Relaxed point defects in AsS (C2/c)

Each is one defect in a periodic cell, named by the atoms that it adds and removes. Nearby atoms may have rearranged, and its site needn't be the most stable one. Unless it was free, the lattice is the bulk crystal's, which may come from another functional.

One interstitial C atom (As24CS24), loosely relaxed in r2SCAN+rVV10:
49
Lattice="-9.9557 0 0.0188 -3.0358 -4.6435 -8.6689 -1.9421 -9.287 8.6783" pbc="T T T"
As -9.847 -5.747 -7.606
S -2.959 -5.027 -6.768
S -8.71 -4.246 -6.374
S -10.556 -6.91 -5.831
As -7.197 -5.552 -5.348
As -8.66 -7.686 -4.928
As -3.848 -2.725 -4.905
As -4.266 -6.358 -3.806
As -10.646 -3.853 -3.543
As -5.723 -8.474 -3.329
S -12.273 -7.111 -2.946
S -7.29 -2.448 -2.86
S -9.111 -5.194 -2.596
S -4.18 -9.778 -2.373
S -4.809 -5.161 -2.009
S -9.751 -9.747 -1.854
S -1.752 -3.418 -1.628
S -6.644 -7.831 -1.372
S -11.672 -12.387 -1.311
As -12.946 -8.279 -1.172
As -8.027 -3.776 -1.227
As -10.102 -2.381 -0.453
As -4.941 -6.732 -0.417
As -9.976 -11.345 -0.286
As -5.109 -11.568 0.448
As -9.993 -7.166 0.428
As -4.835 -2.64 0.351
As -6.991 -10.004 1.177
As -1.947 -5.584 1.186
S -8.276 -6.151 1.441
S -3.174 -1.562 1.392
S -13.333 -10.585 1.484
S -5.067 -4.217 1.934
C -5.251 -12.75 2.036
S -10.229 -8.771 1.986
S -5.819 -8.591 2.485
S -10.689 -4.172 2.473
S -7.711 -11.297 2.886
S -2.693 -6.765 2.926
As -9.196 -5.548 3.415
As -4.311 -9.942 3.45
As -10.756 -7.613 3.811
As -11.145 -10.954 4.939
As -6.136 -6.278 5.02
As -7.678 -8.365 5.417
S -4.236 -7.078 5.926
S -6.168 -9.713 6.384
S -11.825 -9.945 6.799
As -4.989 -8.272 7.648

One interstitial C atom (As24CS24, charge -2), relaxed in r2SCAN+rVV10:
49
Lattice="-9.9557 0 0.0188 -3.0358 -4.6435 -8.6689 -1.9421 -9.287 8.6783" pbc="T T T"
As -10.013 -5.346 -7.711
S -6.373 -5.884 -7.344
S -3.424 -4.094 -6.77
S -8.875 -3.995 -6.308
S -10.769 -6.672 -6.07
As -7.38 -5.386 -5.384
As -8.897 -7.509 -5.171
As -3.817 -2.972 -4.884
As -4.294 -6.34 -3.705
As -5.73 -8.472 -3.316
As -10.69 -3.524 -3.324
S -12.276 -7.113 -2.934
S -9.372 -5.188 -2.533
S -4.152 -9.813 -2.431
S -7.256 -2.579 -2.411
S -9.518 -9.697 -2.114
S -4.82 -5.234 -1.846
S -11.526 -12.264 -1.48
S -1.776 -3.053 -1.431
S -6.597 -7.956 -1.268
As -12.905 -8.349 -1.192
As -8.166 -4.072 -1.001
As -9.747 -11.283 -0.531
As -4.889 -6.869 -0.313
As -10.116 -2.831 0.208
As -4.987 -2.229 0.175
As -5.21 -11.751 0.376
As -9.919 -7.423 0.44
As -11.832 -5.726 0.655
S -13.366 -10.781 1.325
As -7.061 -10.17 1.324
C -10.862 -4.213 1.305
S -8.32 -6.309 1.58
S -5.23 -3.922 1.64
S -10.361 -8.936 2.037
S -5.721 -8.793 2.497
S -2.706 -6.547 2.589
S -10.582 -4.057 2.958
S -7.715 -11.372 3.094
As -4.195 -10.202 3.348
As -9.184 -5.85 3.617
As -11.03 -7.617 3.725
As -6.05 -6.279 4.739
As -7.629 -8.281 5.198
As -10.969 -10.758 5.288
S -4.14 -7.167 5.569
S -6.158 -9.71 6.174
S -11.701 -9.528 6.869
As -4.844 -8.312 7.354

One interstitial C atom (As24CS24, charge -1, atomic moments summing to 0.6 μB), loosely relaxed in r2SCAN+rVV10:
49
Lattice="-9.9557 0 0.0188 -3.0358 -4.6435 -8.6689 -1.9421 -9.287 8.6783" pbc="T T T"
As -9.884 -5.721 -7.568
S -2.994 -5.172 -6.761
S -8.666 -4.229 -6.392
S -10.52 -6.869 -5.755
As -7.137 -5.539 -5.395
As -8.597 -7.67 -4.934
As -3.82 -2.823 -4.948
As -4.29 -6.324 -3.807
As -10.641 -3.858 -3.562
As -5.719 -8.477 -3.329
S -12.294 -7.087 -2.949
S -7.296 -2.415 -2.831
S -9.089 -5.173 -2.6
S -4.175 -9.779 -2.373
S -4.845 -5.164 -1.99
S -9.75 -9.742 -1.878
S -1.757 -3.433 -1.658
S -6.653 -7.861 -1.371
S -11.676 -12.375 -1.342
As -12.954 -8.268 -1.174
As -8.037 -3.747 -1.209
As -4.966 -6.747 -0.409
As -10.139 -2.378 -0.425
As -9.99 -11.33 -0.298
As -4.879 -2.625 0.344
As -9.98 -7.153 0.44
As -5.11 -11.678 0.504
As -7.006 -10.073 1.198
As -1.939 -5.566 1.185
S -3.16 -1.58 1.336
S -13.328 -10.544 1.453
S -8.266 -6.129 1.454
S -5.054 -4.217 1.923
C -5.275 -12.839 2.03
S -10.215 -8.752 1.999
S -5.817 -8.605 2.456
S -10.687 -4.14 2.466
S -2.688 -6.745 2.922
S -7.713 -11.246 2.971
As -4.3 -9.966 3.409
As -9.204 -5.523 3.418
As -10.757 -7.597 3.817
As -11.165 -10.939 4.969
As -6.112 -6.277 5.002
As -7.662 -8.354 5.387
S -4.223 -7.066 5.935
S -6.162 -9.702 6.366
S -11.855 -9.935 6.827
As -4.999 -8.262 7.652

One interstitial C atom (As24CS24, charge +1, atomic moments summing to 0.6 μB), loosely relaxed in r2SCAN+rVV10:
49
Lattice="-9.9557 0 0.0188 -3.0358 -4.6435 -8.6689 -1.9421 -9.287 8.6783" pbc="T T T"
As -9.906 -5.659 -7.517
S -3.207 -5.143 -6.613
C -3.379 -3.545 -6.614
S -8.736 -4.208 -6.256
S -10.614 -6.885 -5.79
As -7.208 -5.556 -5.317
As -8.696 -7.679 -4.935
As -3.824 -2.693 -4.887
As -4.201 -6.375 -3.748
As -10.668 -3.813 -3.402
As -5.74 -8.456 -3.316
S -12.233 -7.16 -2.878
S -7.255 -2.497 -2.931
S -9.144 -5.195 -2.497
S -4.224 -9.791 -2.351
S -4.746 -5.146 -1.97
S -9.759 -9.77 -1.871
S -1.692 -3.273 -1.462
S -6.684 -7.778 -1.385
S -11.669 -12.429 -1.338
As -7.945 -3.775 -1.24
As -12.982 -8.32 -1.126
As -4.964 -6.732 -0.395
As -9.936 -2.247 -0.435
As -9.975 -11.379 -0.318
As -5.072 -11.7 0.435
As -9.988 -7.153 0.393
As -4.918 -2.549 0.357
As -6.951 -10.082 1.116
As -1.965 -5.59 1.149
S -8.278 -6.117 1.403
S -3.231 -1.492 1.38
S -13.273 -10.776 1.471
S -5.12 -4.169 1.898
S -10.207 -8.763 1.95
S -5.768 -8.641 2.367
S -10.724 -4.154 2.431
S -7.679 -11.321 2.861
S -2.704 -6.772 2.89
As -4.262 -9.956 3.366
As -9.202 -5.509 3.37
As -10.747 -7.587 3.764
As -11.121 -10.968 4.92
As -6.151 -6.278 4.984
As -7.68 -8.377 5.378
S -4.238 -7.084 5.859
S -6.158 -9.727 6.324
S -11.698 -9.861 6.764
As -4.978 -8.279 7.586

One interstitial C atom (As24CS24, charge +4), loosely relaxed in r2SCAN+rVV10:
49
Lattice="-9.9557 0 0.0188 -3.0358 -4.6435 -8.6689 -1.9421 -9.287 8.6783" pbc="T T T"
As -9.859 -5.176 -7.682
S -3.246 -4.056 -6.891
S -10.887 -6.716 -6.4
S -8.54 -4.361 -6.063
As -9.294 -7.949 -5.521
As -7.395 -6.153 -5.412
As -3.726 -3.098 -4.934
As -4.074 -6.357 -3.823
As -5.565 -8.399 -3.447
As -10.44 -3.841 -3.37
S -11.967 -7.17 -3.223
S -7.023 -2.711 -2.501
S -4.005 -9.844 -2.414
S -9.095 -5.365 -2.361
S -4.727 -5.088 -2.13
S -10.089 -9.575 -1.906
S -6.853 -7.864 -1.698
S -1.707 -3.283 -1.568
As -12.213 -8.509 -1.487
S -11.745 -12.349 -1.316
As -8.061 -12.431 -0.974
As -8.087 -3.954 -0.971
As -5.503 -6.483 -0.528
As -10.194 -11.184 -0.221
As -10.181 -2.336 -0.203
As -4.999 -2.053 -0.193
C -6.83 -5.1 0.256
As -4.999 -11.57 0.438
As -9.628 -7.042 0.541
S -5.509 -4.111 1.079
As -11.575 -5.464 1.211
S -3.327 -1.859 1.258
S -13.203 -10.669 1.538
As -6.898 -10.101 1.462
S -7.809 -5.956 1.501
S -9.799 -8.49 2.253
S -2.856 -6.844 2.398
S -5.659 -8.793 2.812
S -10.536 -4.36 2.88
S -7.603 -11.475 3.073
As -4.137 -10.272 3.549
As -11.349 -7.828 3.767
As -9.824 -5.913 4.32
As -6.507 -6.256 4.856
As -10.793 -11.044 5.277
As -7.684 -8.472 5.474
S -4.537 -6.577 5.845
S -5.972 -9.478 6.556
S -11.472 -9.971 7.143

One interstitial P atom (As24PS24, charge -3), loosely relaxed in r2SCAN+rVV10:
49
Lattice="-9.9557 0 0.0188 -3.0358 -4.6435 -8.6689 -1.9421 -9.287 8.6783" pbc="T T T"
As -10.049 -5.403 -7.735
S -6.445 -5.684 -7.255
S -3.273 -4.182 -6.731
S -9.041 -3.99 -6.29
S -10.815 -6.754 -6.111
As -7.521 -5.318 -5.312
As -8.942 -7.523 -5.167
As -3.746 -3.089 -4.84
As -4.623 -6.203 -3.526
As -10.613 -3.493 -3.485
As -5.75 -8.5 -3.273
S -12.486 -6.813 -2.923
S -4.015 -9.745 -2.544
S -9.491 -5.174 -2.44
S -7.158 -2.776 -2.403
S -9.721 -9.74 -2.318
S -1.809 -2.8 -1.748
S -5.057 -5.298 -1.484
S -11.545 -12.372 -1.34
As -12.841 -8.248 -1.24
S -6.519 -8.237 -1.103
As -8.307 -4.013 -0.919
As -9.754 -11.225 -0.645
As -4.88 -7.06 -0.128
As -10.149 -2.435 -0.149
As -4.921 -2.164 0.211
As -5.086 -11.841 0.401
As -9.624 -7.552 0.479
As -11.662 -6.057 0.667
P -1.611 -3.756 1.183
As -7 -10.345 1.318
S -13.307 -10.79 1.396
S -8.048 -6.422 1.557
S -5.137 -3.874 1.676
S -10.13 -9.025 2.112
S -5.768 -8.925 2.55
S -2.48 -6.692 2.672
S -0.923 -3.417 3.037
S -7.65 -11.567 3.093
As -4.196 -10.252 3.419
As -9.014 -5.774 3.544
As -10.75 -7.69 3.802
As -6.707 -6.385 4.483
As -10.711 -10.884 5.139
As -7.756 -8.506 5.327
S -3.987 -7.021 5.564
S -6.067 -9.704 6.171
S -11.424 -9.591 6.664
As -4.724 -8.119 7.22

One interstitial P atom (As24PS24, charge -1), loosely relaxed in r2SCAN+rVV10:
49
Lattice="-9.9557 0 0.0188 -3.0358 -4.6435 -8.6689 -1.9421 -9.287 8.6783" pbc="T T T"
As -9.976 -5.61 -7.523
S -3.454 -5.413 -6.783
P -2.434 -3.704 -6.505
S -8.603 -4.224 -6.385
S -10.611 -6.778 -5.732
As -7.078 -5.617 -5.513
As -8.671 -7.625 -4.966
As -3.588 -2.658 -4.773
As -4.317 -6.284 -3.744
As -10.489 -3.951 -3.585
As -5.749 -8.44 -3.318
S -12.304 -7.075 -2.961
S -7.286 -2.344 -2.791
S -8.916 -5.206 -2.572
S -4.176 -9.76 -2.444
S -9.773 -9.709 -1.914
S -4.837 -5.208 -1.864
S -1.701 -3.58 -1.724
S -11.713 -12.324 -1.355
S -6.645 -7.908 -1.313
As -12.932 -8.293 -1.203
As -7.985 -3.715 -1.169
As -8.076 -12.844 -0.97
As -10.169 -2.479 -0.418
As -10.038 -11.266 -0.304
As -4.938 -6.835 -0.335
As -5.119 -2.627 0.292
As -4.854 -11.523 0.415
As -10.021 -7.13 0.424
As -6.98 -10.301 1.176
As -2.004 -5.577 1.179
S -3.277 -1.676 1.151
S -13.34 -10.158 1.412
S -8.313 -6.07 1.404
S -5.252 -4.215 1.891
S -10.199 -8.724 2.003
S -6.07 -8.676 2.469
S -10.76 -4.143 2.451
S -7.505 -11.625 2.883
S -2.718 -6.757 2.933
As -4.356 -9.747 3.43
As -9.232 -5.482 3.387
As -10.759 -7.569 3.816
As -11.16 -10.937 4.988
As -6.114 -6.272 4.995
As -7.674 -8.349 5.403
S -4.237 -7.043 5.968
S -6.185 -9.672 6.436
S -11.939 -10.006 6.853

One interstitial P atom (As24PS24, charge +1), relaxed in r2SCAN+rVV10:
49
Lattice="-9.9557 0 0.0188 -3.0358 -4.6435 -8.6689 -1.9421 -9.287 8.6783" pbc="T T T"
S -2.861 -4.439 -7.109
S -8.751 -4.281 -6.521
S -10.576 -6.954 -5.944
As -7.217 -5.535 -5.454
P -2.795 -4.471 -5.091
As -8.672 -7.661 -4.978
As -3.997 -2.557 -4.39
As -4.444 -6.501 -3.81
As -10.571 -3.618 -3.811
As -5.874 -8.616 -3.182
S -12.414 -7.154 -2.954
S -7.258 -2.376 -2.891
S -9.199 -5.108 -2.807
S -4.268 -9.816 -2.162
S -4.958 -5.186 -2.078
S -1.832 -3.27 -1.953
S -9.883 -9.678 -1.932
As -8.166 -3.738 -1.36
S -11.739 -12.357 -1.334
S -6.788 -7.826 -1.285
As -13.058 -8.204 -1.098
As -8.087 -12.712 -0.914
As -10.237 -2.284 -0.653
As -5.079 -6.668 -0.402
As -10.12 -11.209 -0.303
As -4.786 -2.717 0.318
As -4.765 -11.675 0.384
As -9.894 -7.09 0.398
As -6.792 -1.207 0.929
As -6.842 -10.362 1.111
As -1.941 -5.643 1.174
S -3.161 -1.55 1.311
S -8.232 -5.967 1.391
S -13.217 -10.703 1.716
S -10.001 -8.693 1.963
S -4.996 -4.245 1.959
S -5.912 -8.776 2.425
S -10.773 -4.129 2.42
S -7.548 -11.732 2.727
S -2.615 -6.864 2.917
As -9.175 -5.392 3.351
As -4.375 -9.953 3.537
As -10.601 -7.548 3.775
As -10.982 -10.708 4.845
As -6.196 -6.256 4.996
As -7.66 -8.382 5.453
S -4.297 -6.982 5.957
S -6.138 -9.615 6.555
S -11.822 -9.798 6.687

One interstitial P atom (As24PS24, charge -2, atomic moments summing to 0.5 μB), loosely relaxed in r2SCAN+rVV10:
49
Lattice="-9.9557 0 0.0188 -3.0358 -4.6435 -8.6689 -1.9421 -9.287 8.6783" pbc="T T T"
As -9.974 -5.587 -7.495
S -3.467 -5.368 -6.85
P -2.435 -3.672 -6.547
S -8.579 -4.222 -6.353
S -10.604 -6.772 -5.718
As -7.047 -5.626 -5.507
As -8.653 -7.631 -4.979
As -3.561 -2.664 -4.776
As -4.21 -6.307 -3.708
As -10.507 -3.961 -3.544
As -5.652 -8.475 -3.357
S -12.237 -7.07 -2.847
S -7.288 -2.349 -2.798
S -8.903 -5.217 -2.59
S -4.114 -9.794 -2.533
S -9.825 -9.719 -1.909
S -4.835 -5.208 -1.865
S -1.677 -3.617 -1.658
S -6.64 -7.941 -1.359
S -11.736 -12.352 -1.347
As -7.952 -3.748 -1.175
As -8.098 -12.823 -0.996
As -12.896 -8.178 -1.001
As -10.123 -2.526 -0.361
As -10.071 -11.275 -0.301
As -4.954 -6.843 -0.323
As -5.136 -2.608 0.286
As -4.845 -11.451 0.406
As -10.009 -7.157 0.389
As -2.046 -5.749 0.967
S -3.285 -1.666 1.137
As -6.982 -10.273 1.195
S -13.324 -10.111 1.433
S -8.329 -6.033 1.395
S -5.254 -4.21 1.868
S -10.165 -8.738 2
S -6.071 -8.665 2.502
S -10.843 -4.12 2.483
S -2.748 -6.792 2.845
S -7.487 -11.627 2.893
As -4.348 -9.742 3.449
As -9.327 -5.425 3.374
As -10.81 -7.547 3.783
As -11.186 -10.945 5.028
As -6.172 -6.255 4.982
As -7.701 -8.355 5.399
S -4.283 -7.015 5.941
S -6.199 -9.672 6.424
S -11.937 -10.031 6.912

One interstitial P atom (As24PS24, atomic moments summing to 0.6 μB), loosely relaxed in r2SCAN+rVV10:
49
Lattice="-9.9557 0 0.0188 -3.0358 -4.6435 -8.6689 -1.9421 -9.287 8.6783" pbc="T T T"
As -10.151 -5.55 -7.425
S -3.933 -5.323 -7.244
P -2.633 -3.81 -6.822
S -8.767 -4.197 -6.252
S -10.878 -6.657 -5.631
As -7.319 -5.685 -5.414
As -3.644 -2.849 -4.961
As -8.987 -7.601 -4.85
As -4.048 -6.174 -3.74
As -5.684 -8.191 -3.442
As -10.727 -3.706 -3.199
S -7.153 -2.73 -3.063
S -12.165 -7.124 -2.84
S -4.264 -9.653 -2.527
S -9.263 -5.231 -2.453
S -4.55 -5.061 -1.878
S -9.662 -9.838 -1.804
S -6.623 -7.627 -1.46
S -11.607 -12.447 -1.267
As -7.822 -3.951 -1.313
As -12.975 -8.34 -1.166
S -1.531 -3.061 -1.202
As -4.89 -6.709 -0.381
As -9.613 -2.138 -0.297
As -9.884 -11.449 -0.248
As -4.857 -11.44 0.25
As -10.105 -7.162 0.404
As -5.442 -2.704 0.413
As -6.898 -10.121 1.123
As -2.023 -5.533 1.209
S -3.595 -1.784 1.242
S -8.351 -6.141 1.336
S -13.187 -10.389 1.392
S -10.268 -8.732 2.004
S -5.615 -4.252 2.039
S -10.703 -4.114 2.419
S -5.832 -8.691 2.497
S -7.52 -11.547 2.72
S -2.721 -6.694 2.977
As -9.193 -5.494 3.335
As -4.227 -9.983 3.384
As -10.753 -7.532 3.812
As -11.011 -11.033 4.978
As -6.086 -6.359 5.05
As -7.652 -8.426 5.432
S -4.192 -7.199 5.923
S -6.161 -9.819 6.358
S -11.381 -9.818 6.809
As -4.946 -8.42 7.633

One interstitial Zn atom (As24S24Zn, charge +2), loosely relaxed in r2SCAN+rVV10:
49
Lattice="-9.9557 0 0.0188 -3.0358 -4.6435 -8.6689 -1.9421 -9.287 8.6783" pbc="T T T"
As -9.909 -5.509 -7.785
S -6.252 -5.963 -7.322
S -3.171 -4.15 -6.78
S -8.912 -4.179 -6.302
S -10.669 -6.965 -6.151
As -7.322 -5.476 -5.392
As -8.739 -7.651 -5.13
As -3.712 -3.066 -4.913
As -4.324 -6.271 -3.712
As -10.665 -3.8 -3.424
As -5.764 -8.421 -3.326
S -12.3 -7.048 -2.969
S -7.205 -2.551 -2.641
S -4.162 -9.766 -2.503
S -9.262 -5.194 -2.331
S -9.671 -9.732 -1.995
S -4.842 -5.245 -1.804
S -1.81 -3.159 -1.576
S -11.578 -12.375 -1.378
S -6.628 -7.979 -1.295
As -12.884 -8.337 -1.242
As -8.266 -3.668 -1.062
As -9.86 -11.307 -0.401
As -10.197 -2.078 -0.408
As -4.913 -6.928 -0.319
As -4.787 -2.263 0.102
As -4.985 -11.786 0.38
As -9.846 -7.251 0.504
As -11.779 -5.635 1.115
Zn -7.325 -4.342 1.145
As -6.94 -10.308 1.273
S -13.22 -10.739 1.377
S -5.03 -4.027 1.62
S -8.15 -6.377 1.809
S -10.178 -8.832 2.039
S -5.732 -8.887 2.528
S -10.625 -4.231 2.462
S -2.746 -6.816 2.737
S -7.611 -11.571 2.994
As -4.157 -10.235 3.368
As -9.38 -5.623 3.697
As -10.936 -7.702 3.816
As -6.099 -6.293 4.878
As -10.984 -11.004 4.991
As -7.621 -8.382 5.327
S -4.181 -7.086 5.732
S -6.081 -9.706 6.282
S -11.684 -9.804 6.729
As -4.887 -8.232 7.505

One interstitial Zn atom (As24S24Zn), loosely relaxed in r2SCAN+rVV10:
49
Lattice="-9.9557 0 0.0188 -3.0358 -4.6435 -8.6689 -1.9421 -9.287 8.6783" pbc="T T T"
As -9.951 -5.509 -7.721
S -6.28 -5.93 -7.377
S -3.325 -4.152 -6.708
S -8.89 -4.003 -6.435
S -10.679 -6.777 -5.964
As -7.269 -5.245 -5.463
As -3.762 -3.028 -4.836
As -8.82 -7.061 -4.653
As -4.396 -6.313 -3.598
As -10.547 -3.787 -3.643
As -5.848 -8.455 -3.214
S -9.298 -5.573 -2.963
S -12.376 -7.131 -2.89
S -4.262 -9.827 -2.394
S -7.195 -2.76 -2.378
S -9.578 -9.725 -1.953
S -1.703 -3.206 -1.751
S -4.846 -5.281 -1.686
S -11.553 -12.323 -1.415
As -12.947 -8.411 -1.16
S -6.664 -7.976 -1.17
As -8.47 -3.727 -0.805
As -10.217 -1.98 -0.483
As -9.8 -11.346 -0.413
As -4.926 -6.949 -0.195
As -4.873 -2.382 0.204
As -5.1 -11.837 0.412
As -9.817 -6.935 0.456
As -1.804 -5.354 1.131
As -6.982 -10.265 1.317
Zn -7.294 -4.051 1.273
S -13.294 -10.815 1.371
S -5.053 -4.053 1.655
S -10.232 -8.661 1.837
S -8.181 -6.181 1.885
S -5.697 -8.862 2.52
S -10.632 -4.09 2.638
S -2.767 -6.662 2.67
S -7.648 -11.456 3.085
As -4.161 -10.25 3.38
As -10.988 -7.664 3.691
As -9.41 -5.593 3.769
As -6.058 -6.225 4.868
As -10.723 -11.161 5.009
As -7.627 -8.284 5.265
S -4.165 -7.114 5.673
S -6.144 -9.699 6.168
S -11.601 -9.82 6.595
As -4.883 -8.316 7.418

One interstitial Zn atom (As24S24Zn, charge +1, atomic moments summing to 0.6 μB), relaxed in r2SCAN+rVV10:
49
Lattice="-9.9557 0 0.0188 -3.0358 -4.6435 -8.6689 -1.9421 -9.287 8.6783" pbc="T T T"
As -9.931 -5.479 -7.758
S -6.257 -5.968 -7.357
S -3.288 -4.155 -6.765
S -8.849 -4.056 -6.417
S -10.694 -6.782 -6.023
As -7.284 -5.342 -5.415
As -8.77 -7.342 -4.911
As -3.757 -3.05 -4.887
As -4.359 -6.282 -3.606
As -10.553 -3.765 -3.637
As -5.847 -8.396 -3.219
S -12.344 -7.103 -2.891
S -9.239 -5.377 -2.887
S -7.149 -2.64 -2.52
S -4.271 -9.78 -2.4
S -9.601 -9.71 -1.956
S -4.818 -5.228 -1.701
S -1.714 -3.252 -1.724
S -11.572 -12.315 -1.399
As -12.937 -8.381 -1.164
S -6.666 -7.911 -1.179
As -8.297 -3.768 -0.997
As -10.152 -2.162 -0.469
As -9.825 -11.317 -0.4
As -4.913 -6.903 -0.215
As -4.855 -2.34 0.206
As -5.08 -11.804 0.388
As -9.872 -6.999 0.481
As -1.848 -5.407 1.172
As -6.986 -10.263 1.296
Zn -7.37 -4.128 1.258
S -13.283 -10.788 1.372
S -5.098 -3.975 1.786
S -10.262 -8.675 1.901
S -8.215 -6.21 1.878
S -5.722 -8.867 2.527
S -10.653 -4.115 2.642
S -2.808 -6.677 2.731
S -7.65 -11.497 3.039
As -4.172 -10.246 3.375
As -11.012 -7.652 3.75
As -9.427 -5.592 3.799
As -6.068 -6.243 4.889
As -10.807 -11.02 5.013
As -7.635 -8.307 5.295
S -4.17 -7.111 5.711
S -6.141 -9.698 6.222
S -11.617 -9.838 6.726
As -4.897 -8.289 7.462

One interstitial Na atom (As24NaS24, charge +1), loosely relaxed in r2SCAN+rVV10:
49
Lattice="-9.9557 0 0.0188 -3.0358 -4.6435 -8.6689 -1.9421 -9.287 8.6783" pbc="T T T"
As -9.882 -5.66 -7.644
S -6.28 -5.989 -7.199
S -2.926 -3.927 -6.748
Na -3.546 -6.446 -6.444
S -8.851 -4.164 -6.305
S -10.667 -6.895 -5.951
As -7.347 -5.46 -5.26
As -8.789 -7.629 -4.935
As -3.704 -2.874 -4.941
As -4.287 -6.324 -3.602
As -10.686 -3.85 -3.429
As -5.8 -8.407 -3.187
S -7.239 -2.522 -2.97
S -12.293 -7.127 -2.853
S -9.165 -5.18 -2.454
S -4.249 -9.762 -2.298
S -9.734 -9.783 -1.909
S -4.76 -5.142 -1.81
S -1.68 -3.227 -1.493
S -6.684 -7.76 -1.224
As -7.961 -3.717 -1.234
As -12.964 -8.321 -1.077
As -9.916 -2.175 -0.541
As -9.952 -11.401 -0.361
As -4.939 -6.759 -0.24
As -4.862 -11.667 0.296
As -9.885 -7.142 0.406
As -4.814 -2.522 0.374
As -6.931 -10.276 1.092
As -1.972 -5.732 1.169
S -13.212 -10.513 1.374
S -8.282 -6.028 1.516
S -10.05 -8.811 1.901
S -5.036 -4.107 1.952
S -5.872 -8.755 2.383
S -10.907 -4.362 2.661
S -7.597 -11.561 2.796
S -2.71 -7.038 2.814
As -4.251 -9.987 3.327
As -9.266 -5.632 3.509
As -10.741 -7.781 3.748
As -11.105 -11.036 4.83
As -6.122 -6.28 4.939
As -7.645 -8.393 5.308
S -4.209 -7.08 5.812
S -6.127 -9.744 6.258
S -11.661 -9.838 6.628
S -8.604 -7.792 7.262
As -4.955 -8.293 7.525

One interstitial Na atom (As24NaS24, charge -1), loosely relaxed in r2SCAN+rVV10:
49
Lattice="-9.9557 0 0.0188 -3.0358 -4.6435 -8.6689 -1.9421 -9.287 8.6783" pbc="T T T"
S -6.791 -5.186 -7.613
Na -4.787 -6.476 -6.594
S -3.11 -4.185 -6.637
S -10.697 -7.092 -6.083
S -9.142 -3.933 -5.857
As -8.745 -7.607 -5.151
As -7.762 -5.294 -4.827
As -3.705 -3.022 -4.821
As -10.55 -3.79 -3.773
As -4.303 -6.413 -3.606
As -5.778 -8.539 -3.229
S -9.196 -5.351 -2.925
S -12.308 -7.182 -2.838
S -7.275 -2.496 -2.686
S -4.207 -9.859 -2.321
S -9.668 -9.792 -2.017
S -4.845 -5.249 -1.806
S -1.672 -3.504 -1.48
S -6.681 -7.944 -1.26
As -12.967 -8.394 -1.083
As -7.966 -3.367 -0.695
As -9.856 -11.441 -0.476
As -10.172 -2.247 -0.433
As -4.985 -6.871 -0.26
As -4.853 -2.191 0.109
As -4.973 -11.912 0.414
As -9.813 -7.324 0.437
As -7.161 -1.392 0.62
As -11.795 -5.746 1.011
As -6.94 -10.407 1.232
S -13.238 -10.814 1.405
S -8.173 -6.34 1.603
S -4.637 -3.793 1.722
S -10.213 -8.917 1.976
S -5.747 -8.909 2.422
S -10.651 -4.352 2.362
S -2.719 -6.88 2.712
S -7.604 -11.592 2.994
As -4.181 -10.2 3.379
As -9.244 -5.705 3.474
As -10.869 -7.743 3.757
As -6.082 -6.263 4.794
As -11.055 -10.957 5.002
As -7.588 -8.379 5.193
S -4.168 -7.077 5.602
S -6.048 -9.716 6.11
S -11.834 -9.839 6.778
S -8.53 -7.818 7.162
As -4.872 -8.287 7.42

One interstitial Na atom (As24NaS24, atomic moments summing to 0.5 μB), loosely relaxed in r2SCAN+rVV10:
49
Lattice="-9.9557 0 0.0188 -3.0358 -4.6435 -8.6689 -1.9421 -9.287 8.6783" pbc="T T T"
As -9.897 -5.692 -7.586
S -6.288 -5.966 -7.213
S -2.926 -3.923 -6.788
Na -3.569 -6.436 -6.436
S -8.843 -4.189 -6.277
S -10.627 -6.921 -5.872
As -7.302 -5.452 -5.246
As -3.706 -2.897 -4.971
As -8.713 -7.638 -4.899
As -4.234 -6.355 -3.586
As -10.669 -3.841 -3.432
As -5.687 -8.497 -3.208
S -7.249 -2.489 -2.975
S -12.26 -7.08 -2.732
S -9.14 -5.171 -2.465
S -4.16 -9.786 -2.277
S -9.784 -9.818 -1.888
S -4.811 -5.1 -1.853
S -1.674 -3.259 -1.492
S -6.674 -7.792 -1.274
As -7.947 -3.71 -1.24
As -12.947 -8.143 -0.861
As -9.917 -2.208 -0.525
As -9.959 -11.449 -0.355
As -4.984 -6.704 -0.25
As -4.853 -11.621 0.268
As -9.868 -7.172 0.376
As -4.824 -2.527 0.396
As -1.997 -5.897 0.909
As -6.931 -10.247 1.057
S -13.209 -10.508 1.388
S -8.333 -5.966 1.505
S -9.999 -8.821 1.909
S -4.99 -4.108 1.975
S -5.877 -8.762 2.381
S -2.699 -7.033 2.732
S -10.998 -4.3 2.716
S -7.58 -11.553 2.759
As -4.264 -10 3.325
As -9.368 -5.53 3.497
As -10.766 -7.739 3.706
As -11.118 -10.999 4.836
As -6.184 -6.29 4.942
As -7.67 -8.422 5.309
S -4.254 -7.087 5.787
S -6.127 -9.76 6.246
S -11.684 -9.847 6.661
S -8.611 -7.857 7.283
As -4.948 -8.312 7.51
